Relaxed structures: P63mc ZnO(11-20) on Pca21 HfO2(210)

2 cells of ZnO(11-20) on 1 of HfO2(210), with [0001] along [001]; the film is strained by +1.0% and −3.2% in the plane and +1.1% along its normal. The learned potential PET-MAD placed the film on the substrate, for up to three pairs of terminations. DFT then relaxed up to 6 Å on each side of the interface, with the rest of the substrate held and the rest of the film rigid, and the same atoms of each slab alone.

The interface (32 Hf, 120 O and 56 Zn atoms), relaxed in r2SCAN+rVV10:
208
Lattice="5.0371 0 0 0 11.3077 0 0 0 53.76" pbc="T T F"
O 1.145 0.818 6.649
O 0.89 6.325 6.65
Hf 0.137 10.591 7.319
O 1.354 8.991 7.433
Hf 2.059 5.002 7.476
O 0.923 3.382 7.616
O 3.919 8.879 7.59
O 3.427 3.358 7.695
O 3.421 0.025 8.006
Hf 2.258 1.742 8.039
Hf 0.121 7.396 8.159
O 3.447 6.15 8.363
Hf 2.619 9.496 9.025
O 0.901 10.839 9.128
O 0.978 5.498 9.169
Hf 4.829 3.634 9.312
O 1.148 2.039 9.739
O 3.681 1.97 9.938
O 1.318 8.009 9.863
O 3.848 7.971 10.05
O 3.191 4.414 10.357
Hf 2.591 6.344 10.387
Hf 4.982 0.486 10.71
O 3.268 10.613 10.662
Hf 2.443 2.752 11.445
O 0.644 3.852 11.376
Hf 0.015 8.207 11.729
O 0.719 10.094 11.737
O 1.261 6.49 12.045
O 1.261 1.196 12.232
O 3.779 6.416 12.186
O 3.779 1.123 12.374
O 3.213 8.821 12.653
Hf 2.522 10.729 12.678
O 3.213 3.809 12.987
Hf 0.003 4.918 12.98
O 0.694 8.252 13.747
Hf 2.522 7.142 13.754
Hf 0.003 1.331 14.057
O 0.694 3.239 14.081
O 1.261 10.938 14.361
O 1.261 5.644 14.549
O 3.779 10.864 14.502
O 3.779 5.571 14.69
O 3.213 1.961 14.969
Hf 2.522 3.869 14.994
O 3.213 8.257 15.303
Hf 0.003 9.366 15.296
Hf 2.522 0.283 16.07
O 0.694 1.392 16.063
Hf 0.003 5.779 16.373
O 0.694 7.687 16.398
O 1.261 4.078 16.677
O 3.779 4.004 16.818
O 1.261 10.092 16.865
O 3.779 10.018 17.006
O 3.213 6.409 17.285
Hf 2.522 8.317 17.31
O 3.213 1.397 17.619
Hf 0.003 2.506 17.613
Hf 2.522 4.73 18.386
O 0.694 5.839 18.38
O 0.694 0.827 18.714
Hf 0.003 10.227 18.689
O 1.261 8.525 18.993
O 3.779 8.452 19.134
O 1.261 3.232 19.181
O 3.779 3.185 19.296
Hf 2.533 1.456 19.608
O 3.196 10.842 19.579
Hf 5.032 6.95 19.949
O 3.192 5.874 19.959
Hf 2.523 9.176 20.688
O 0.704 10.275 20.707
Hf 5.022 3.369 20.989
O 0.649 5.273 21.056
O 3.807 1.565 21.345
O 1.272 1.668 21.308
O 1.271 7.651 21.549
O 3.795 7.693 21.661
O 3.121 3.95 21.844
Hf 2.506 5.916 21.962
O 3.3 10.281 22.223
Hf 0.051 0.138 22.269
Hf 2.537 2.282 22.948
O 0.569 3.387 23.035
O 3.871 5.961 23.432
Hf 0.029 7.765 23.363
O 0.846 9.687 23.403
O 1.319 0.797 23.808
O 3.833 0.829 23.799
O 1.232 6.071 23.886
Hf 2.637 10.426 24.12
Hf 4.765 4.504 24.456
O 3.526 8.646 24.454
O 3.061 3.415 24.561
Zn 0.922 0.865 25.823
Zn 1.781 6.268 25.817
O 0.852 7.98 25.779
Zn 3.539 2.093 25.947
O 0.398 2.745 25.888
O 2.822 0.225 26.011
O 3.66 5.853 25.987
Zn 3.987 7.789 26.156
O 0.906 5.25 27.392
Zn 1.228 9.014 27.383
O 0.547 10.916 27.368
Zn 1.251 3.332 27.548
O 3.188 3.155 27.605
O 3.193 8.833 27.58
Zn 3.652 10.725 27.564
Zn 3.936 4.975 27.661
Zn 1.18 0.42 29.08
O 0.683 2.323 29.149
Zn 1.323 6.148 29.088
O 0.735 8.035 29.075
O 3.148 0.379 29.183
Zn 3.751 2.237 29.21
O 3.298 6.048 29.167
Zn 3.808 7.935 29.198
O 0.749 5.17 30.724
Zn 1.256 3.267 30.772
O 3.227 3.253 30.799
Zn 3.81 5.12 30.802
Zn 1.247 8.911 30.756
O 3.218 8.89 30.792
O 0.694 10.798 30.751
Zn 3.761 10.766 30.791
Zn 1.26 0.42 32.404
O 3.232 0.42 32.402
O 0.715 2.306 32.404
Zn 3.78 2.306 32.403
Zn 1.26 6.074 32.404
O 3.232 6.074 32.402
O 0.715 7.96 32.404
Zn 3.78 7.96 32.403
Zn 1.26 3.247 34.038
O 3.232 3.247 34.036
O 0.715 5.133 34.038
Zn 3.78 5.133 34.037
Zn 1.26 8.9 34.038
O 3.232 8.901 34.036
O 0.715 10.787 34.038
Zn 3.78 10.787 34.037
Zn 1.26 0.42 35.672
O 3.232 0.42 35.671
O 0.715 2.306 35.672
Zn 3.78 2.306 35.671
Zn 1.26 6.074 35.672
O 3.232 6.074 35.671
O 0.715 7.96 35.672
Zn 3.78 7.96 35.671
Zn 1.26 3.247 37.306
O 3.232 3.247 37.305
O 0.715 5.133 37.307
Zn 3.78 5.133 37.306
Zn 1.26 8.9 37.306
O 3.232 8.901 37.305
O 0.715 10.787 37.307
Zn 3.78 10.787 37.306
Zn 1.26 0.42 38.94
O 3.232 0.42 38.939
O 0.715 2.306 38.941
Zn 3.78 2.306 38.94
Zn 1.26 6.074 38.94
O 3.232 6.074 38.939
O 0.715 7.96 38.941
Zn 3.78 7.96 38.94
Zn 1.26 3.247 40.575
O 3.232 3.247 40.573
O 0.715 5.133 40.575
Zn 3.78 5.133 40.574
Zn 1.26 8.9 40.575
O 3.232 8.901 40.573
O 0.715 10.787 40.575
Zn 3.78 10.787 40.574
Zn 1.26 0.42 42.209
O 3.232 0.42 42.208
O 0.715 2.306 42.209
Zn 3.78 2.306 42.208
Zn 1.26 6.074 42.209
O 3.232 6.074 42.208
O 0.715 7.96 42.209
Zn 3.78 7.96 42.208
O 3.243 3.234 43.848
Zn 1.269 3.264 43.817
Zn 3.787 5.117 43.817
Zn 1.269 8.918 43.817
O 3.243 8.888 43.848
Zn 3.787 10.771 43.817
O 0.724 5.149 43.85
O 0.724 10.803 43.85
O 3.229 0.404 45.459
Zn 1.262 0.457 45.514
O 0.71 2.329 45.461
Zn 3.781 2.275 45.516
Zn 1.262 6.111 45.514
O 3.229 6.057 45.459
Zn 3.781 7.928 45.516
O 0.71 7.983 45.461
Zn 1.389 3.466 46.866
Zn 3.909 4.923 46.867
Zn 1.389 9.12 46.866
Zn 3.909 10.576 46.867
O 3.22 3.203 47.114
O 0.702 5.189 47.116
O 3.22 8.857 47.114
O 0.702 10.842 47.116

The strained slab of P63mc ZnO(11-20) alone (56 O and 56 Zn atoms), relaxed in r2SCAN+rVV10:
112
Lattice="5.0371 0 0 0 11.3077 0 0 0 34.56" pbc="T T F"
O 3.204 0.374 6.657
O 0.683 2.36 6.657
O 3.204 6.029 6.657
O 0.683 8.015 6.656
Zn 1.373 0.639 6.907
Zn 3.891 2.095 6.909
Zn 1.373 6.293 6.907
Zn 3.891 7.75 6.909
O 3.211 3.232 8.316
Zn 1.242 3.284 8.257
Zn 3.762 5.103 8.256
O 0.693 5.156 8.313
Zn 1.242 8.938 8.256
O 3.211 8.885 8.316
O 0.693 10.811 8.314
Zn 3.762 10.756 8.256
O 3.223 0.41 9.921
O 0.705 2.322 9.921
O 3.224 6.064 9.922
O 0.705 7.976 9.92
Zn 1.247 0.436 9.957
Zn 3.767 2.293 9.958
Zn 1.248 6.091 9.958
Zn 3.767 7.946 9.958
Zn 1.241 3.249 11.558
O 3.217 3.25 11.569
O 0.699 5.133 11.568
Zn 3.76 5.132 11.556
Zn 1.241 8.903 11.558
O 3.218 8.905 11.569
O 0.699 10.787 11.568
Zn 3.76 10.786 11.556
Zn 1.247 0.42 13.191
O 3.219 0.421 13.19
O 0.702 2.307 13.192
Zn 3.767 2.307 13.191
Zn 1.247 6.074 13.191
O 3.219 6.074 13.19
O 0.702 7.961 13.192
Zn 3.767 7.961 13.191
Zn 1.247 3.247 14.825
O 3.219 3.248 14.824
O 0.702 5.134 14.826
Zn 3.767 5.134 14.825
Zn 1.247 8.901 14.825
O 3.219 8.901 14.824
O 0.702 10.788 14.826
Zn 3.767 10.788 14.825
Zn 1.247 0.42 16.46
O 3.219 0.421 16.458
O 0.702 2.307 16.46
Zn 3.767 2.307 16.459
Zn 1.247 6.074 16.46
O 3.219 6.074 16.458
O 0.702 7.961 16.46
Zn 3.767 7.961 16.459
Zn 1.247 3.247 18.094
O 3.219 3.248 18.093
O 0.702 5.134 18.095
Zn 3.767 5.134 18.093
Zn 1.247 8.901 18.094
O 3.219 8.901 18.093
O 0.702 10.788 18.095
Zn 3.767 10.788 18.093
Zn 1.247 0.42 19.728
O 3.219 0.421 19.727
O 0.702 2.307 19.729
Zn 3.767 2.307 19.727
Zn 1.247 6.074 19.728
O 3.219 6.074 19.727
O 0.702 7.961 19.729
Zn 3.767 7.961 19.727
Zn 1.247 3.247 21.362
O 3.219 3.248 21.361
O 0.702 5.134 21.363
Zn 3.767 5.134 21.362
Zn 1.247 8.901 21.362
O 3.219 8.901 21.361
O 0.702 10.788 21.363
Zn 3.767 10.788 21.362
Zn 1.247 0.42 22.997
O 3.219 0.421 22.995
O 0.702 2.307 22.997
Zn 3.767 2.307 22.996
Zn 1.247 6.074 22.997
O 3.219 6.074 22.995
O 0.702 7.961 22.997
Zn 3.767 7.961 22.996
O 3.23 3.235 24.636
Zn 1.256 3.264 24.604
O 0.711 5.15 24.638
Zn 3.774 5.118 24.604
Zn 1.256 8.918 24.604
O 3.23 8.889 24.636
O 0.711 10.803 24.638
Zn 3.774 10.772 24.604
O 3.216 0.404 26.246
O 0.698 2.33 26.248
O 3.216 6.058 26.246
O 0.698 7.984 26.248
Zn 1.249 0.458 26.302
Zn 3.768 2.275 26.304
Zn 1.249 6.112 26.302
Zn 3.768 7.929 26.304
Zn 1.376 3.467 27.654
Zn 3.897 4.923 27.655
Zn 1.376 9.121 27.654
Zn 3.897 10.577 27.655
O 3.207 3.204 27.902
O 0.689 5.189 27.904
O 3.207 8.857 27.902
O 0.689 10.843 27.904
